Relaxed structures: Fm-3m LiF(100) on R-3m KLuS2(0001)

10 cells of LiF(100) on 6 of KLuS2(0001), with [001] along [1-210]; the film is strained by +2.9% and −1.0% in the plane and −0.4% along its normal. The learned potential PET-MAD placed the film on the substrate, for up to three pairs of terminations. DFT then relaxed up to 6 Å on each side of the interface, with the rest of the substrate held and the rest of the film rigid, and the same atoms of each slab alone.

The interface (90 F, 18 K, 90 Li, 18 Lu and 36 S atoms), relaxed in r2SCAN+rVV10:
252
Lattice="-7.8564 0 0 -1.9641 -10.2057 0 0 0 53.76" pbc="T T F"
K -7.876 -6.817 7.191
K -1.984 -3.416 7.191
K -3.948 -0.014 7.191
S -5.891 -7.936 9.061
S -1.97 -7.94 9.079
S -7.855 -4.534 9.061
S -3.934 -4.538 9.079
S -5.898 -1.136 9.079
S -1.962 -1.132 9.061
Lu -7.877 -9.082 10.542
Lu -3.916 -9.066 10.517
Lu -5.88 -5.664 10.517
Lu -1.985 -5.68 10.542
Lu -7.844 -2.262 10.517
Lu -3.949 -2.278 10.542
S -5.885 -10.2 11.993
S -7.849 -6.799 11.993
S -3.937 -6.809 11.997
S -5.902 -3.407 11.997
S -1.957 -3.397 11.993
S -0.009 -0.005 11.997
K -5.892 -7.938 14.124
K -1.964 -7.938 14.124
K -7.856 -4.536 14.124
K -3.928 -4.536 14.124
K -5.892 -1.134 14.124
K -1.964 -1.134 14.124
S -7.856 -9.072 16.299
S -3.928 -9.072 16.299
S -5.892 -5.67 16.299
S -1.964 -5.67 16.299
S -7.856 -2.268 16.299
S -3.928 -2.268 16.299
Lu -7.856 -6.804 17.75
Lu -3.928 -6.804 17.75
Lu -5.892 -3.402 17.75
Lu -1.964 -3.402 17.75
Lu -3.928 0 17.75
Lu 0 0 17.75
S -5.892 -7.938 19.201
S -1.964 -7.938 19.201
S -7.856 -4.536 19.201
S -3.928 -4.536 19.201
S -5.892 -1.134 19.201
S -1.964 -1.134 19.201
K -7.856 -9.072 21.376
K -3.928 -9.072 21.376
K -5.892 -5.67 21.376
K -1.964 -5.67 21.376
K -7.856 -2.268 21.376
K -3.928 -2.268 21.376
S -1.965 -10.203 23.527
S -7.864 -6.804 23.545
S -3.926 -6.802 23.528
S -5.887 -3.402 23.526
S -1.964 -3.404 23.546
S -3.93 -0.002 23.542
Lu -5.874 -7.924 24.979
Lu -1.992 -7.949 24.989
Lu -7.833 -4.523 24.985
Lu -3.945 -4.548 24.985
Lu -5.914 -1.147 24.977
Lu -1.943 -1.121 24.985
S -7.883 -9.079 26.403
S -3.924 -9.065 26.448
S -5.87 -5.656 26.433
S -1.978 -5.681 26.429
S -7.833 -2.255 26.438
S -3.944 -2.278 26.415
K -7.829 -6.818 28.234
K -1.963 -3.393 28.242
K -3.974 -0.005 28.231
Li -4.927 -4.335 30.65
Li -6.88 -2.285 30.636
F -6.88 -8.413 30.659
F -2.945 -8.409 30.748
F -8.819 -6.361 30.715
Li -2.964 -6.389 30.685
F -6.895 -4.345 30.734
F -2.93 -4.314 30.696
F -4.904 -2.262 30.729
F -1.019 -2.308 30.694
F -2.972 -0.253 30.717
Li -0.973 -0.223 30.682
Li -8.869 -8.474 30.786
Li -4.884 -8.354 30.765
F -4.921 -6.368 30.755
F -6.874 -0.25 30.754
Li -6.828 -6.328 30.883
Li -0.96 -4.351 30.879
Li -2.98 -2.268 30.872
Li -4.967 -0.272 30.893
F -8.833 -8.412 32.72
Li -6.877 -8.409 32.729
F -4.924 -8.411 32.716
Li -2.952 -8.411 32.707
Li -8.854 -6.388 32.726
F -6.88 -6.376 32.745
Li -4.893 -6.353 32.721
F -2.943 -6.365 32.71
Li -6.862 -4.298 32.722
F -4.912 -4.324 32.708
Li -2.965 -4.346 32.711
F -0.988 -4.331 32.742
F -6.886 -2.291 32.71
Li -4.936 -2.315 32.718
F -2.953 -2.287 32.74
Li -0.977 -2.27 32.708
Li -6.903 -0.27 32.724
F -0.995 -0.252 32.709
F -4.916 -0.239 32.748
Li -2.939 -0.229 32.725
Li -8.844 -8.415 34.704
F -6.879 -8.411 34.702
Li -4.916 -8.409 34.703
F -2.952 -8.412 34.691
F -8.845 -6.374 34.7
Li -6.879 -6.368 34.709
F -4.911 -6.369 34.696
Li -2.949 -6.371 34.702
F -6.876 -4.327 34.698
Li -4.913 -4.329 34.704
F -2.954 -4.332 34.698
Li -0.989 -4.328 34.705
Li -6.883 -2.289 34.704
F -4.92 -2.291 34.698
Li -2.951 -2.29 34.704
F -0.987 -2.286 34.697
F -6.885 -0.249 34.697
Li -4.916 -0.25 34.709
F -2.95 -0.244 34.7
Li -0.99 -0.248 34.703
F -8.844 -8.413 36.68
Li -6.88 -8.413 36.68
F -4.916 -8.413 36.68
Li -2.951 -8.413 36.68
Li -8.844 -6.372 36.68
F -6.88 -6.372 36.68
Li -4.916 -6.372 36.68
F -2.952 -6.372 36.68
Li -6.88 -4.33 36.68
F -4.916 -4.33 36.68
Li -2.951 -4.33 36.68
F -0.987 -4.33 36.68
F -6.88 -2.289 36.68
Li -4.916 -2.289 36.68
F -2.951 -2.289 36.68
Li -0.987 -2.289 36.68
Li -6.88 -0.248 36.68
F -4.916 -0.248 36.68
Li -2.951 -0.248 36.68
F -0.987 -0.248 36.68
Li -8.844 -8.413 38.656
F -6.88 -8.413 38.656
Li -4.916 -8.413 38.656
F -2.951 -8.413 38.656
F -8.844 -6.372 38.656
Li -6.88 -6.372 38.656
F -4.916 -6.372 38.656
Li -2.952 -6.372 38.656
F -6.88 -4.33 38.656
Li -4.916 -4.33 38.656
F -2.951 -4.33 38.656
Li -0.987 -4.33 38.656
Li -6.88 -2.289 38.656
F -4.916 -2.289 38.656
Li -2.951 -2.289 38.656
F -0.987 -2.289 38.656
F -6.88 -0.248 38.656
Li -4.916 -0.248 38.656
F -2.951 -0.248 38.656
Li -0.987 -0.248 38.656
F -8.844 -8.413 40.632
Li -6.88 -8.413 40.632
F -4.916 -8.413 40.632
Li -2.951 -8.413 40.632
Li -8.844 -6.372 40.632
F -6.88 -6.372 40.632
Li -4.916 -6.372 40.632
F -2.952 -6.372 40.632
Li -6.88 -4.33 40.632
F -4.916 -4.33 40.632
Li -2.951 -4.33 40.632
F -0.987 -4.33 40.632
F -6.88 -2.289 40.632
Li -4.916 -2.289 40.632
F -2.951 -2.289 40.632
Li -0.987 -2.289 40.632
Li -6.88 -0.248 40.632
F -4.916 -0.248 40.632
Li -2.951 -0.248 40.632
F -0.987 -0.248 40.632
Li -8.844 -8.413 42.608
F -6.88 -8.413 42.608
Li -4.916 -8.413 42.608
F -2.951 -8.413 42.608
F -8.844 -6.372 42.608
Li -6.88 -6.372 42.608
F -4.916 -6.372 42.608
Li -2.952 -6.372 42.608
F -6.88 -4.33 42.608
Li -4.916 -4.33 42.608
F -2.951 -4.33 42.608
Li -0.987 -4.33 42.608
Li -6.88 -2.289 42.608
F -4.916 -2.289 42.608
Li -2.951 -2.289 42.608
F -0.987 -2.289 42.608
F -6.88 -0.248 42.608
Li -4.916 -0.248 42.608
F -2.951 -0.248 42.608
Li -0.987 -0.248 42.608
F -8.842 -8.414 44.586
Li -6.876 -8.41 44.598
F -4.914 -8.414 44.586
Li -2.948 -8.41 44.598
Li -8.84 -6.369 44.598
F -6.878 -6.373 44.586
Li -4.912 -6.369 44.598
F -2.95 -6.373 44.586
Li -6.876 -4.328 44.598
F -4.914 -4.332 44.586
Li -2.948 -4.328 44.598
F -0.986 -4.332 44.586
F -6.878 -2.29 44.586
Li -4.912 -2.287 44.598
F -2.95 -2.29 44.586
Li -0.984 -2.287 44.598
Li -6.876 -0.246 44.598
F -4.914 -0.249 44.586
Li -2.948 -0.246 44.598
F -0.986 -0.249 44.586
Li -8.841 -8.414 46.523
Li -4.913 -8.414 46.523
Li -6.877 -6.373 46.523
Li -2.949 -6.373 46.523
Li -4.913 -4.332 46.523
Li -0.985 -4.332 46.523
Li -6.877 -2.291 46.523
Li -2.949 -2.291 46.523
Li -4.913 -0.25 46.523
Li -0.985 -0.25 46.523
F -6.877 -8.413 46.603
F -2.949 -8.413 46.603
F -8.841 -6.372 46.603
F -4.913 -6.372 46.603
F -6.877 -4.33 46.603
F -2.949 -4.33 46.603
F -4.913 -2.289 46.603
F -0.985 -2.289 46.603
F -6.877 -0.248 46.603
F -2.949 -0.248 46.603

The strained slab of Fm-3m LiF(100) alone (90 F and 90 Li atoms), relaxed in r2SCAN+rVV10:
180
Lattice="-7.8564 0 0 -1.9641 -10.2057 0 0 0 30.24" pbc="T T F"
Li -8.847 -8.415 7.248
F -6.882 -8.411 7.187
Li -4.917 -8.411 7.247
F -2.954 -8.411 7.188
F -8.846 -6.369 7.187
Li -6.882 -6.373 7.247
F -4.918 -6.37 7.188
Li -2.953 -6.371 7.248
F -6.882 -4.328 7.187
Li -4.918 -4.33 7.246
F -2.954 -4.329 7.188
Li -0.989 -4.332 7.246
Li -6.881 -2.291 7.246
F -4.918 -2.288 7.187
Li -2.954 -2.288 7.247
F -0.99 -2.287 7.187
F -6.882 -0.246 7.187
Li -4.918 -0.246 7.247
F -2.954 -0.246 7.188
Li -0.989 -0.249 7.247
F -8.847 -8.41 9.19
Li -6.883 -8.413 9.179
F -4.918 -8.411 9.19
Li -2.955 -8.412 9.178
Li -8.847 -6.37 9.178
F -6.883 -6.369 9.19
Li -4.919 -6.37 9.178
F -2.954 -6.369 9.19
Li -6.882 -4.332 9.178
F -4.919 -4.328 9.19
Li -2.955 -4.33 9.177
F -0.99 -4.328 9.189
F -6.883 -2.287 9.19
Li -4.918 -2.289 9.178
F -2.954 -2.287 9.19
Li -0.99 -2.292 9.176
Li -6.884 -0.249 9.178
F -4.918 -0.246 9.19
Li -2.953 -0.247 9.177
F -0.99 -0.246 9.19
Li -8.848 -8.41 11.168
F -6.883 -8.41 11.167
Li -4.919 -8.411 11.167
F -2.955 -8.41 11.167
F -8.847 -6.368 11.167
Li -6.884 -6.37 11.168
F -4.919 -6.369 11.167
Li -2.956 -6.369 11.167
F -6.883 -4.328 11.167
Li -4.919 -4.327 11.167
F -2.955 -4.328 11.167
Li -0.992 -4.329 11.168
Li -6.885 -2.288 11.167
F -4.919 -2.287 11.167
Li -2.955 -2.285 11.167
F -0.991 -2.287 11.167
F -6.884 -0.246 11.167
Li -4.92 -0.246 11.167
F -2.955 -0.246 11.167
Li -0.991 -0.247 11.167
F -8.848 -8.409 13.147
Li -6.884 -8.409 13.147
F -4.92 -8.409 13.147
Li -2.956 -8.409 13.147
Li -8.848 -6.368 13.147
F -6.884 -6.368 13.147
Li -4.92 -6.368 13.147
F -2.956 -6.368 13.147
Li -6.884 -4.327 13.147
F -4.92 -4.327 13.147
Li -2.956 -4.327 13.147
F -0.992 -4.327 13.147
F -6.884 -2.286 13.147
Li -4.92 -2.286 13.147
F -2.956 -2.286 13.147
Li -0.992 -2.286 13.147
Li -6.884 -0.245 13.147
F -4.92 -0.245 13.147
Li -2.956 -0.245 13.147
F -0.992 -0.245 13.147
Li -8.848 -8.409 15.123
F -6.884 -8.409 15.123
Li -4.92 -8.409 15.123
F -2.956 -8.409 15.123
F -8.848 -6.368 15.123
Li -6.884 -6.368 15.123
F -4.92 -6.368 15.123
Li -2.956 -6.368 15.123
F -6.884 -4.327 15.123
Li -4.92 -4.327 15.123
F -2.956 -4.327 15.123
Li -0.992 -4.327 15.123
Li -6.884 -2.286 15.123
F -4.92 -2.286 15.123
Li -2.956 -2.286 15.123
F -0.992 -2.286 15.123
F -6.884 -0.245 15.123
Li -4.92 -0.245 15.123
F -2.956 -0.245 15.123
Li -0.992 -0.245 15.123
F -8.848 -8.409 17.099
Li -6.884 -8.409 17.099
F -4.92 -8.409 17.099
Li -2.956 -8.409 17.099
Li -8.848 -6.368 17.099
F -6.884 -6.368 17.099
Li -4.92 -6.368 17.099
F -2.956 -6.368 17.099
Li -6.884 -4.327 17.099
F -4.92 -4.327 17.099
Li -2.956 -4.327 17.099
F -0.992 -4.327 17.099
F -6.884 -2.286 17.099
Li -4.92 -2.286 17.099
F -2.956 -2.286 17.099
Li -0.992 -2.286 17.099
Li -6.884 -0.245 17.099
F -4.92 -0.245 17.099
Li -2.956 -0.245 17.099
F -0.992 -0.245 17.099
Li -8.848 -8.409 19.075
F -6.884 -8.409 19.075
Li -4.92 -8.409 19.075
F -2.956 -8.409 19.075
F -8.848 -6.368 19.075
Li -6.884 -6.368 19.075
F -4.92 -6.368 19.075
Li -2.956 -6.368 19.075
F -6.884 -4.327 19.075
Li -4.92 -4.327 19.075
F -2.956 -4.327 19.075
Li -0.992 -4.327 19.075
Li -6.884 -2.286 19.075
F -4.92 -2.286 19.075
Li -2.956 -2.286 19.075
F -0.992 -2.286 19.075
F -6.884 -0.245 19.075
Li -4.92 -0.245 19.075
F -2.956 -0.245 19.075
Li -0.992 -0.245 19.075
F -8.847 -8.41 21.054
Li -6.88 -8.407 21.065
F -4.918 -8.41 21.054
Li -2.952 -8.407 21.065
Li -8.844 -6.366 21.065
F -6.883 -6.369 21.054
Li -4.916 -6.366 21.065
F -2.954 -6.369 21.054
Li -6.88 -4.324 21.065
F -4.918 -4.328 21.054
Li -2.952 -4.324 21.065
F -0.99 -4.328 21.054
F -6.883 -2.287 21.054
Li -4.916 -2.283 21.065
F -2.954 -2.287 21.054
Li -0.988 -2.283 21.065
Li -6.88 -0.242 21.065
F -4.918 -0.246 21.054
Li -2.952 -0.242 21.065
F -0.99 -0.246 21.054
Li -8.846 -8.411 22.99
Li -4.918 -8.411 22.99
Li -6.882 -6.37 22.99
Li -2.954 -6.37 22.99
Li -4.918 -4.328 22.99
Li -0.989 -4.328 22.99
Li -6.882 -2.287 22.99
Li -2.954 -2.287 22.99
Li -4.918 -0.246 22.99
Li -0.989 -0.246 22.99
F -6.881 -8.409 23.07
F -2.953 -8.409 23.07
F -8.845 -6.368 23.07
F -4.917 -6.368 23.07
F -6.881 -4.327 23.07
F -2.953 -4.327 23.07
F -4.917 -2.286 23.07
F -0.989 -2.286 23.07
F -6.881 -0.245 23.07
F -2.953 -0.245 23.07
